Relaxed structures: amorphous Si83Al10Ba7 oxynitride with 65% N

A learned potential made each cell by melting and quenching, and DFT then relaxed it at 0 K.

A cell of the glass, with its volume free (Al4Ba3N38O20Si34), relaxed in r2SCAN+rVV10:
99
Lattice="10.7252 0 0 0 10.7252 0 0 0 10.7252" pbc="T T T"
Si 6.991 9.402 0.07
N 10.683 3.991 0.197
O 3.762 7.195 0.215
Si 0.222 2.289 0.413
N 1.835 1.807 0.554
N 8.063 2.548 0.672
Si 8.97 1.069 0.797
N 8.478 5.431 0.793
O 10.626 7.671 0.827
O 8.045 10.477 0.808
Si 5.627 2.5 1.043
N 3.984 2.95 0.951
Si 7.69 6.884 1.214
N 5.668 8.991 1.248
Si 4.743 7.414 1.439
N 6.078 6.324 1.48
O 5.759 1.009 1.641
Si 8.183 3.97 1.646
Si 2.618 2.606 1.91
Al 0.256 4.849 1.887
N 10.15 1.578 1.953
N 2.055 8.85 2.024
N 6.362 3.752 2.14
Si 0.588 8.011 2.256
Si 5.697 10.274 2.387
N 1.532 3.739 2.457
O 8.042 7.488 2.699
N 9.419 4.133 2.832
Si 5.513 5.375 2.823
N 0.962 6.396 2.796
N 4.065 6.4 2.873
O 10.225 8.837 3.119
Si 2.67 9.7 3.227
N 4.211 10.363 3.299
Si 9.763 2.535 3.418
N 7.071 10.209 3.404
Al 8.508 9.034 3.468
N 2.966 2.099 3.562
Si 2.467 6.255 3.667
Si 6.617 3.137 3.82
N 8.096 2.186 3.881
Si 1.808 3.321 4.073
Si 4.127 1.098 4.286
N 5.668 1.808 4.334
Si 7.139 0.828 4.416
N 6.086 4.709 4.352
O 1.794 10.096 4.5
Ba 9.37 6.288 4.645
N 0.311 2.661 4.712
N 2.449 4.83 4.661
O 2.38 7.444 4.851
O 8.671 8.989 5.224
O 3.662 0.525 5.761
N 7.363 0.568 6.049
Si 2.277 10.412 6.041
Si 6.026 4.682 6.117
Si 2.883 4.698 6.283
Si 0.701 2.257 6.394
Si 1.843 7.479 6.423
N 7.155 3.454 6.532
O 6.37 6.23 6.464
Si 8.093 9.807 6.516
N 2.273 3.08 6.616
O 1.203 0.714 6.655
N 4.484 4.214 6.775
N 0.181 7.409 6.798
O 9.792 5.014 6.879
O 6.801 8.919 7.032
Si 6.802 1.829 7.065
O 2.568 6.116 7.081
N 2.071 9.073 7.058
N 10.123 2.344 7.441
Al 8.828 3.658 7.426
Si 3.847 2.728 7.487
O 8.446 7.157 7.55
N 9.402 10.262 7.54
Si 6.828 7.386 7.579
Al 0.116 9.125 7.578
N 5.192 1.632 7.67
Si 9.876 6.41 7.699
Si 9.459 1.054 8.384
N 7.804 1.611 8.483
O 5.991 7.198 8.892
O 3.23 3.047 9.007
N 8.324 4.144 9.139
Si 5.394 0.921 9.289
O 10.673 8.867 9.326
N 10.065 6.306 9.387
Ba 4.716 5.284 9.63
O 6.338 10.294 9.589
Si 7.568 2.763 9.741
N 3.882 0.591 9.877
N 9.996 1.199 10.092
N 5.919 2.472 10.076
Ba 2.519 9.182 10.081
Si 9.452 4.91 10.154
Si 9.792 7.82 10.187
Si 3.226 2.034 10.323
N 8.08 8.043 10.677

A cell of the glass, with its volume free (Al4Ba3N38O20Si34), relaxed in r2SCAN+rVV10:
99
Lattice="10.577 0 0 0 10.577 0 0 0 10.577" pbc="T T T"
N 6.603 5.927 0.211
Si 4.844 9.662 0.348
N 7.615 1.771 0.51
N 0.029 2.442 0.538
O 1.059 9.444 0.592
Si 9.274 1.348 0.745
O 1.805 4.446 1.081
N 5.152 0.448 1.276
Si 6.051 1.979 1.295
Si 3.452 6.993 1.31
Ba 2.617 1.154 1.423
O 5.921 3.699 1.508
N 3.691 8.729 1.459
Si 0.475 3.578 1.713
Si 6.092 5.3 1.746
Si 1.943 8.759 1.763
O 4.601 6.052 1.926
N 9.538 0.368 2.076
O 9.711 4.375 2.167
N 1.929 7.113 2.181
Ba 7.164 9.726 2.893
O 6.448 1.758 2.991
O 3.982 2.56 3.04
N 7.223 5.793 3.017
O 1.457 9.729 2.992
N 1.253 2.833 3.093
Si 8.935 5.283 3.288
Si 10.456 10.369 3.299
Si 1.364 6.323 3.556
Si 2.784 3.399 3.776
N 10.242 6.356 3.79
Si 5.404 2.487 4.026
N 2.468 5.044 4.012
N 9.563 9.298 4.283
N 5.445 4.063 4.436
N 8.397 4.413 4.63
N 0.362 0.677 4.743
Si 0.931 2.234 4.718
Si 6.771 4.973 4.673
O 1.937 7.138 4.962
Al 9.773 7.66 4.973
Ba 3.556 9.316 5.037
N 2.565 2.408 5.203
N 5.193 1.415 5.424
O 0.011 3.231 5.524
Si 2.605 5.74 5.585
Si 10.161 10.103 5.703
O 7.28 10.219 5.652
Si 9.105 3.661 5.947
N 5.617 8.116 5.944
O 8.162 2.385 6.211
N 8.454 7.639 6.178
O 0.515 8.764 6.216
Si 3.76 1.823 6.282
Al 6.877 1.202 6.395
N 6.697 5.595 6.357
Si 7.116 8.78 6.424
N 4.028 5.717 6.47
Si 5.386 6.666 6.779
N 1.789 4.96 6.87
Si 8.157 6.177 6.995
O 9.51 0.016 7.07
O 3.166 0.423 7.085
N 9.414 4.969 7.077
N 4.068 2.969 7.459
Si 3.375 4.541 7.582
O 2.641 7.881 7.628
Si 1.054 8.311 7.722
Si 0.4 5.246 7.806
O 7.195 9.062 8.017
O 10.241 2.302 8.133
Si 9.157 1.133 8.201
N 7.418 1.17 8.313
N 0.167 6.96 8.282
N 5.106 7.082 8.524
N 1.118 9.754 8.633
Si 2.662 0.081 8.675
N 7.843 6.556 8.722
Si 3.609 7.805 8.989
Si 3.945 2.719 9.167
O 7.683 3.753 9.284
N 3.496 4.39 9.327
N 0.847 4.533 9.265
N 2.488 1.669 9.388
Al 0.769 2.698 9.422
Si 9.454 7.025 9.423
Si 6.959 2.276 9.544
N 3.77 9.528 9.462
Al 7.768 9.695 9.526
Si 6.376 7.264 9.658
N 9.441 0.402 9.806
Si 7.857 5.207 9.91
Si 10.561 9.66 9.947
N 5.339 2.282 9.975
N 9.301 8.549 10.013
Si 2.182 5.108 10.142
N 2.847 6.775 10.256
O 9.342 5.718 10.435
N 6.336 8.799 10.53

A cell of the glass, with its volume free (Al4Ba3N38O22Si35), relaxed in r2SCAN+rVV10:
102
Lattice="10.8154 0 0 0 10.8154 0 0 0 10.8154" pbc="T T T"
N 10.146 0.552 0.022
Si 0.275 6.804 0.094
Si 8.164 8.735 0.21
Si 7.576 2.263 0.294
Si 2.039 2.663 0.457
N 8.066 7.061 0.492
Si 10.572 9.986 0.845
N 3.287 5.51 1.017
Si 2.767 0.411 1.126
N 6.031 1.607 1.119
N 4.11 10.26 1.083
Si 5.753 10.539 1.12
N 0.892 3.589 1.313
O 9.156 9.359 1.428
N 3.205 2.05 1.559
O 5.946 6.071 1.575
O 0.676 6.353 1.605
N 1.286 10.345 1.706
Si 1.714 5.094 1.79
N 8.289 2.403 1.935
Si 7.485 6.53 1.962
Si 4.555 5.711 2.285
Al 4.753 2.504 2.358
O 8.288 5.184 2.403
N 6.622 10.318 2.624
Al 7.074 1.254 2.717
Si 0.713 3.199 3.009
Si 8.585 3.699 2.981
O 7.577 7.747 3.012
N 4.573 4.223 3.093
Si 1.133 0.064 3.294
O 1.125 1.704 3.422
N 1.818 4.507 3.418
O 4.384 6.828 3.547
O 10.089 3.636 3.567
Si 7.121 9.152 3.7
O 5.769 1.885 3.811
O 10.426 10.58 3.785
O 2.356 10.179 4.061
Si 3.288 4.142 4.211
O 7.687 3.49 4.378
O 6.527 5.83 4.564
N 3.467 2.469 4.755
Si 5.423 6.992 4.852
N 6.092 8.562 4.974
N 8.154 9.847 4.967
Si 9.786 10.123 5.171
Si 5.088 2.268 5.264
Si 6.988 4.541 5.427
O 0.529 6.215 5.592
O 10.679 8.852 5.632
O 1.007 3.234 5.658
N 3.03 4.99 5.728
Al 2.591 9.877 5.717
Si 2.315 2.206 5.972
Si 1.316 4.856 6.03
N 5.551 3.726 6.147
Si 7.218 9.089 6.22
N 1.868 0.629 6.34
O 5.315 1.06 6.292
O 9.957 0.454 6.38
Si 0.668 7.662 6.378
N 4.95 6.731 6.497
N 2.277 8.198 6.471
O 4.228 9.584 6.49
N 8.166 4.97 6.551
O 8.056 7.778 6.737
Si 4.031 4.356 7.008
Si 3.857 7.985 7.073
Si 0.518 0.565 7.31
Si 7.812 6.334 7.347
N 3.022 2.93 7.41
Si 5.177 10.65 7.366
N 6.764 10.053 7.6
Ba 8.69 2.621 7.67
N 0.926 4.72 7.722
N 10.743 7.485 7.923
Si 5.292 6.482 8.316
N 0.487 1.969 8.402
Si 1.649 3.28 8.418
N 0.481 10.234 8.551
O 4.416 0.155 8.695
N 4.215 5.123 8.652
Si 0.373 5.993 8.702
N 4.425 7.859 8.653
N 6.933 6.185 8.754
Si 10.347 8.851 9.023
Si 7.431 10.397 9.301
N 8.71 9.183 9.391
N 7.545 1.289 9.62
Ba 4.81 2.342 9.59
Si 0.502 0.788 9.743
N 1.667 6.388 9.829
N 2.352 3.697 9.931
N 10.009 5.779 9.92
Si 2.976 5.311 10.038
Ba 2.827 9.054 9.991
Al 8.137 5.582 10.185
N 2.029 1.105 10.463
O 7.64 3.826 10.461
N 0.155 8.5 10.633
N 6.721 9.71 10.759

A cell of the glass, with its volume free (Al4Ba3N38O20Si34), relaxed in r2SCAN+rVV10:
99
Lattice="10.5632 0 0 0 10.5632 0 0 0 10.5632" pbc="T T T"
N 9.315 0.954 0.024
Si 1.265 7.934 0.049
Si 9.201 9.747 0.243
N 0.752 6.244 0.475
Si 10.351 2.197 0.609
O 3.325 3.249 0.857
Al 3.33 9.773 0.905
O 6.324 7.025 0.977
O 4.428 8.456 1.005
Si 8.12 4.007 1.119
N 8.759 5.634 1.093
N 6.825 1.298 1.216
O 1.196 1.661 1.25
N 1.742 8.873 1.383
Ba 3.407 5.97 1.639
N 3.754 0.739 1.842
Si 2.72 2.032 1.83
N 9.345 3.013 1.794
Si 10.225 6.098 1.806
N 8.431 9.341 1.778
Si 7.308 6.131 1.854
Si 7.307 0.099 2.223
N 6.843 4.52 2.192
Al 5.617 8.207 2.233
O 9.969 7.514 2.572
O 0.361 5.239 3.008
N 6.009 9.855 2.962
Si 1.602 9.072 3.078
Si 8.636 8.27 3.155
Si 4.491 0.072 3.251
O 8.548 0.766 3.263
Si 9.06 2.351 3.331
N 7.379 7.059 3.289
N 2.414 2.469 3.475
N 3.272 9.456 3.532
O 4.85 3.629 3.563
N 4.73 7.153 3.638
Si 6.45 3.924 3.725
N 0.611 10.315 3.837
N 1.765 7.503 3.882
Si 1.329 1.304 4.227
O 10.46 2.211 4.205
N 7.761 2.973 4.241
Si 1.234 5.891 4.276
Si 3.366 3.657 4.354
N 2.717 5.162 4.412
Si 3.4 7.993 4.386
Si 6.115 6.699 4.461
O 4.742 0.979 4.602
N 8.691 8.878 4.748
Al 9.431 10.54 4.666
N 6.389 5.079 5.153
N 2.273 0.813 5.618
O 6.259 7.665 5.715
N 0.352 5.683 5.812
O 8.838 1.119 5.896
Si 3.864 1.476 5.886
Si 7.959 2.458 5.923
N 3.786 3.192 5.972
N 3.267 8.431 6.042
Si 7.719 8.327 6.096
Si 2.389 9.793 6.293
Al 5.41 3.895 6.497
N 6.408 2.367 6.605
N 8.723 3.935 6.602
Si 7.588 5.285 6.637
N 8.444 6.777 6.687
Si 10.364 4.345 6.871
Si 10.119 6.715 7.013
O 0.766 3.08 7.246
O 0.185 8.168 7.247
N 7.218 9.393 7.216
Ba 2.842 6.15 7.256
N 4.29 0.737 7.422
N 6.312 5.022 7.792
N 1.803 10.002 7.875
Si 5.743 1.587 7.976
O 9.652 10.449 8.013
N 10.526 5.528 8.241
Si 8.037 10.236 8.319
Si 0.272 9.405 8.356
Si 3.04 0.383 8.582
Si 1.355 2.986 8.776
N 7.076 1.002 8.863
N 5.006 2.868 8.942
O 2.275 1.729 9.105
N 2.353 4.367 9.191
Ba 5.537 8.196 9.212
Si 6.179 4.141 9.282
O 2.388 7.538 9.524
O 8 9.346 9.749
Si 0.707 5.089 9.752
O 3.717 10.219 9.805
Si 3.802 3.688 9.906
N 0.173 3.402 9.977
N 10.55 8.919 9.977
O 4.934 4.936 10.146
N 7.513 3.458 10.169
Si 7.601 1.644 10.382

A cell of the glass, with its volume free (Al4Ba3N38O20Si34), relaxed in r2SCAN+rVV10:
99
Lattice="10.7501 0 0 0 10.7501 0 0 0 10.7501" pbc="T T T"
N 7.839 9.726 0.035
O 9.176 5.088 0.146
N 6.214 7.533 0.08
N 1.78 4.163 0.198
N 1.204 6.807 0.211
Si 4.653 8.271 0.335
N 6.397 1.406 0.392
N 2.077 9.541 0.434
N 6.69 4.328 0.616
Si 4.895 0.674 0.832
N 1.437 1.513 0.962
N 9.489 7.514 1.021
Si 6.908 8.807 1.049
Si 2.012 7.998 1.155
N 5.3 9.711 1.237
Si 1.311 5.229 1.347
N 3.612 7.458 1.436
Si 1.165 10.619 1.499
Si 9.235 5.874 1.569
N 10.208 10.091 1.551
N 4.265 1.547 2.202
O 10.595 5.172 2.157
Si 6.549 4.642 2.265
O 5.268 5.622 2.341
Si 10.13 8.453 2.339
Si 2.516 1.52 2.441
O 1.023 8.18 2.494
N 7.884 5.738 2.582
Si 3.839 6.218 2.634
N 2.361 5.384 2.71
N 7.123 8.498 2.651
Ba 9.078 2.309 2.76
N 1.956 0.015 2.976
N 6.571 3.243 3.137
Al 5.802 9.668 3.215
Si 5.542 1.978 3.44
O 1.847 2.643 3.448
Si 7.667 7.175 3.553
N 6.477 0.53 3.703
N 9.424 7.613 3.73
N 3.829 6.472 4.339
O 4.772 8.855 4.337
Si 2.365 5.567 4.539
O 4.625 2.269 4.785
Si 10.183 6.513 4.841
N 9.045 0.958 4.967
Si 1.648 2.742 5.045
N 1.067 6.519 5.042
N 6.72 7.014 4.995
Si 7.493 0.337 5.11
O 9.464 5.068 5.083
Si 5.025 7.402 5.108
Ba 2.254 9.225 5.063
O 0.068 2.786 5.432
N 2.658 4.051 5.564
O 7.585 9.554 5.603
N 2.327 1.552 6.094
Si 3.76 2.587 6.081
O 6.738 1.209 6.28
Si 9.857 1.447 6.306
Al 7.604 8 6.317
O 9.337 7.252 6.389
Al 10.028 4.123 6.46
O 4.432 7.53 6.641
O 4.755 10.215 7.021
N 0.118 0.349 7.242
Si 5.634 0.778 7.343
N 9.429 2.664 7.421
O 0.165 5.321 7.438
N 4.515 2.084 7.539
O 0.709 8.157 7.506
Si 10.431 6.86 7.567
Si 1.696 1.084 7.655
Al 4.965 8.703 7.841
N 6.759 8.164 7.974
Si 0.509 9.665 8.214
N 2.096 10.299 8.391
O 6.454 0.371 8.694
N 2.079 2.297 8.88
Ba 2.842 5.33 8.893
Si 9.152 2.387 9.081
O 7.413 5.798 9.08
O 9.8 6.872 9.06
Si 3.819 2.114 9.174
Si 6.88 7.269 9.309
N 7.666 3.157 9.429
N 4.043 8.612 9.524
N 10.484 9.221 9.693
N 8.96 0.83 9.78
Si 3.008 9.986 9.794
N 4.62 3.351 9.916
Si 7.307 0.447 10.047
O 10.429 2.871 9.968
N 3.927 0.644 10.141
Si 7.814 4.653 10.176
Si 1.233 2.689 10.436
Si 10.497 7.562 10.356
Si 6.149 2.994 10.455
Si 9.483 10.2 10.68

A cell of the glass, with its volume free (Al5Ba2N39O21Si35), relaxed in r2SCAN+rVV10:
102
Lattice="10.6842 0 0 0 10.6842 0 0 0 10.6842" pbc="T T T"
N 6.647 7.044 0.031
Si 9.614 2.244 0.051
Si 0.864 4.5 0.134
Si 7.176 8.621 0.213
N 3.338 10.602 0.437
O 0.573 10.115 0.622
O 1.652 5.771 0.69
N 8.805 8.58 0.742
Si 3.139 6.54 0.752
O 8.398 2.944 0.866
N 5.952 9.714 0.888
Si 6.902 2.26 1.002
N 0.311 3.018 0.987
O 6.19 3.746 1.033
Si 9.631 10.031 0.973
N 4.18 5.435 1.449
Ba 8.406 5.817 1.479
Si 3.122 0.297 2.127
O 2.334 1.698 2.113
Si 5.255 4.418 2.149
N 3.223 7.569 2.174
N 6.762 1.43 2.434
Si 6.086 10.515 2.387
O 9.313 10.587 2.459
Si 1.05 2.529 2.559
Si 4.266 6.383 2.919
O 2.119 9.952 2.912
N 4.556 0.323 2.994
N 4.498 3.354 3.172
N 5.994 5.785 3.168
N 1.602 3.954 3.336
Si 2.732 8.575 3.467
Al 5.354 1.867 3.587
N 6.906 9.594 3.628
O 0.227 1.613 3.658
O 10.377 6.043 3.725
Si 8.646 10.023 3.822
Si 3.23 3.971 4.155
N 3.528 5.674 4.245
O 4.249 8.637 4.16
Si 0.452 4.687 4.311
N 9.586 8.646 4.309
Si 5.716 8.96 4.711
N 9.873 3.632 4.82
Si 6.507 5.903 4.833
Si 9.426 6.985 4.765
N 1.821 8.024 4.782
N 8.707 0.586 5.011
Si 9.982 1.834 5.007
N 8.217 5.788 5.132
O 5.66 2.006 5.371
N 6.198 7.475 5.373
Si 0.383 8.671 5.422
N 3.05 3.1 5.553
Al 2.752 6.568 5.551
O 1.274 5.349 5.698
Si 8.898 4.423 5.993
N 5.892 4.82 6.058
N 10.305 7.315 6.203
N 5.752 9.773 6.348
Si 4.002 2.071 6.351
Si 6.296 3.185 6.45
Al 7.669 10.527 6.443
O 0.58 9.834 6.522
N 10.53 1.774 6.675
N 7.984 3.159 6.684
N 3.238 0.624 6.775
Si 0.423 6.066 6.943
Si 6.522 8.17 6.912
O 8.016 8.816 6.916
O 3.594 6.109 7.04
Al 1.315 0.642 7.162
O 3.442 8.655 7.295
Si 4.241 10.04 7.332
N 9.892 4.967 7.368
Si 5.128 5.673 7.366
Si 9.087 2.043 7.601
N 5.143 2.635 7.591
N 8.036 0.779 7.938
N 5.899 7.102 8.02
O 1.3 6.688 8.109
Al 2.745 7.668 8.57
Si 10.297 4.208 8.807
Ba 9.857 8.469 8.764
O 4.78 10.284 8.88
N 5.331 4.924 8.963
N 1.479 0.929 9.105
N 9.445 2.804 9.104
Si 4.836 3.325 9.099
N 1.274 3.872 9.234
Si 2.154 2.433 9.429
O 1.773 8.943 9.386
Si 7.65 0.437 9.54
O 7.327 9.509 9.461
Si 5.443 6.595 9.667
N 3.646 2.687 10
N 3.781 7.051 9.954
O 10.128 5.176 10.171
Si 1.837 10.31 10.234
N 6.294 1.366 10.277
Si 4.966 0.001 10.448
N 9.071 0.607 10.571
